Computed properties of Hf4Zr2CO2 (C2/m)

Hf4Zr2CO2 was modelled from Ti6CO2 (P-31m; itself a constructed crystal) by replacing Ti by Zr, then replacing 66.7% of the Zr by Hf in an ordered pattern.

Method
r2SCAN: meta-GGA DFT (our DFT code), gave the structure
HSE06: hybrid DFT (our DFT code), relaxed for itself
PBEsol: plane-wave DFT (our DFT code), relaxed for itself
SevenNet-0: machine-learned potential, relaxed for itself

Computing times, on virtual CPUs of a shared AMD EPYC server
Method | k-points | One run
r2SCAN (our DFT code) | 7×7×6 | 1.7 min on 1 CPU
r2SCAN (VASP) | 7×7×6 | not given
PBEsol (our DFT code) | 7×7×6 | 63 s on 1 CPU
LAK (VASP) | 7×7×6 | not given
HSE06 (our DFT code) | 7×7×6 | 77 s on 8 CPUs
SevenNet-0 | n/a | under 1 s on 1 CPU
One run is the wall time to compute the 9-atom cell from scratch, at fixed geometry with those k-points, plus any analysis of its bands, orbitals and charges, which differs between methods.

The formation energy's elemental references include diamond-cubic C. HSE06 tends to make a metal's bands too wide and its moments too large, so a GGA is often nearer to measurement. The density of states is a broadened average over interpolated bands, and can be 20% or more from the value at the Fermi level itself.

Structure
The crystal is monoclinic, C2/m (No. 12), with a = 5.598 Å, b = 9.800 Å, c = 5.179 Å, β = 90.4°. Its sites are C 2a (0, 0, 0); O 4h (0, 0.329, 1/2); Hf 8j (0.165, 0.165, 0.245); Zr 4i (0.674, 0, 0.254).

Properties
Formation energy (eV/atom): r2SCAN gives −1.495, HSE06 gives −1.415, PBEsol gives −1.439, SevenNet-0 gives −1.366
Volume per atom (Å³): r2SCAN gives 15.79, HSE06 gives 15.76, PBEsol gives 15.43, SevenNet-0 gives 15.98
Bulk modulus (GPa): r2SCAN gives 175, HSE06 gives 177, PBEsol gives 178, SevenNet-0 gives 158
Density of states within 0.4 eV of E_F (states/eV per atom): r2SCAN gives 0.66, HSE06 gives 0.50, PBEsol gives 0.75
Shear modulus (GPa): r2SCAN gives 79, HSE06 gives 74, PBEsol gives 79, SevenNet-0 gives 39
Debye temperature from elasticity (K): r2SCAN gives 356, HSE06 gives 345, PBEsol gives 354, SevenNet-0 gives 252

It has no band gap in r2SCAN, and the states at the Fermi level are mainly Hf d and Zr d. It has none in HSE06 either.

Stability
At 0 K, PBEsol finds no imaginary vibration at the zone centre.